Relaxed surfaces of Sb2TeSe2 (Pnma)

Miller indices refer to the conventional cell with roughly a = 12.6 Å, b = 4.1 Å, c = 12.0 Å. A slab's termination, or an adsorbate's site, needn't be the most stable one. Unless it was free, the lattice is the bulk crystal's, which may come from another functional.

A (100) slab (8 Sb, 8 Se and 4 Te atoms), relaxed in r2SCAN+D4:
20
Lattice="4.0872 0 0 0 11.9119 0 0 0 25.6931" pbc="T T F"
Se 3.065 9.798 7.154
Te 1.022 6.538 7.734
Sb 1.022 11.449 8.035
Se 3.065 1.571 9.12
Sb 3.065 7.902 9.145
Sb 1.022 3.766 10.107
Se 1.022 10.45 10.394
Te 3.065 5.392 11.323
Sb 3.065 0.445 11.45
Se 1.022 2.25 12.264
Se 3.065 8.206 13.429
Sb 1.022 6.401 14.243
Te 1.022 11.348 14.37
Se 3.065 4.494 15.299
Sb 3.065 9.722 15.586
Sb 1.022 1.946 16.548
Se 1.022 7.527 16.573
Sb 3.065 5.493 17.658
Te 3.065 0.582 17.959
Se 1.022 3.842 18.539

A (301) slab (24 Sb, 24 Se and 12 Te atoms), relaxed in r2SCAN+D4 with the first 34 atoms held:
60
Lattice="4.0872 0 0 0 37.9425 0 0 0 29.1114" pbc="T T F"
Se 3.065 16.934 11.446
Sb 3.065 29.646 11.453
Se 1.022 27.093 11.665
Sb 3.065 24.931 12.021
Sb 1.022 10.4 12.223
Se 1.022 22.993 12.188
Sb 3.065 6.759 12.307
Sb 1.022 18.328 12.802
Se 3.065 2.094 12.92
Sb 3.065 14.687 12.885
Sb 1.022 0.156 13.087
Se 3.065 35.936 13.443
Se 1.022 8.153 13.662
Sb 1.022 33.383 13.655
Te 3.065 11.386 13.965
Se 3.065 19.777 14.446
Te 3.065 31.517 14.379
Te 1.022 4.789 14.733
Se 1.022 16.529 14.665
Te 1.022 24.92 15.146
Se 3.065 28.153 15.45
Sb 3.065 2.923 15.457
Se 1.022 0.37 15.668
Sb 3.065 36.15 16.024
Sb 1.022 21.619 16.226
Se 1.022 34.212 16.191
Sb 3.065 17.978 16.31
Sb 1.022 29.547 16.805
Se 3.065 13.313 16.924
Sb 3.065 25.906 16.888
Sb 1.022 11.375 17.09
Se 3.065 9.213 17.446
Sb 1.022 6.66 17.658
Se 1.022 19.372 17.665
Se 3.065 5.166 7.648
Te 1.022 1.632 8.12
Sb 1.022 6.713 8.84
Se 3.065 28.809 8.923
Sb 1.022 26.898 9.105
Sb 3.065 3.132 9.362
Se 3.065 24.736 9.456
Sb 1.022 22.155 9.703
Te 3.065 20.238 10.109
Se 3.065 8.408 10.334
Te 1.022 31.519 10.723
Se 1.022 5.184 10.883
Te 1.022 13.691 11.139
Te 3.065 22.615 17.973
Se 3.065 31.122 18.228
Te 3.065 4.787 18.388
Se 1.022 27.898 18.778
Te 1.022 16.068 19.002
Sb 3.065 14.151 19.408
Se 1.022 11.57 19.655
Sb 1.022 33.174 19.749
Sb 3.065 9.408 20.006
Se 1.022 7.497 20.188
Sb 3.065 29.593 20.271
Te 3.065 34.674 20.991
Se 1.022 31.14 21.464

A (101) slab (16 Sb, 16 Se and 8 Te atoms), relaxed in r2SCAN+D4:
40
Lattice="4.0872 0 0 0 17.4495 0 0 0 33.1347" pbc="T T F"
Te 1.022 12.81 7.972
Te 3.065 2.402 9.115
Se 3.065 16.131 9.216
Sb 1.022 4.303 9.603
Sb 3.065 13.521 9.784
Se 3.065 6.813 10.575
Sb 1.022 16.98 10.956
Sb 1.022 8.854 11.253
Se 3.065 10.672 12.001
Se 1.022 14.649 12.064
Se 1.022 3.959 12.19
Sb 3.065 5.802 12.96
Se 3.065 0.221 13.118
Se 1.022 7.86 13.629
Sb 3.065 15.249 14.068
Sb 3.065 10.361 14.63
Te 1.022 12.321 14.904
Sb 1.022 1.053 15.469
Te 1.022 4.448 15.665
Se 1.022 15.888 15.917
Se 3.065 7.321 17.218
Te 3.065 1.311 17.47
Sb 3.065 4.706 17.666
Te 3.065 10.888 18.231
Sb 1.022 12.848 18.505
Sb 1.022 7.96 19.066
Se 3.065 15.349 19.505
Se 1.022 5.539 20.016
Sb 1.022 17.407 20.175
Se 3.065 1.8 20.945
Se 3.065 8.56 21.071
Se 1.022 12.537 21.134
Sb 3.065 14.354 21.882
Sb 3.065 6.229 22.179
Se 1.022 16.396 22.56
Sb 1.022 9.688 23.351
Sb 3.065 1.456 23.532
Se 1.022 7.077 23.918
Te 1.022 3.357 24.02
Te 3.065 10.399 25.163
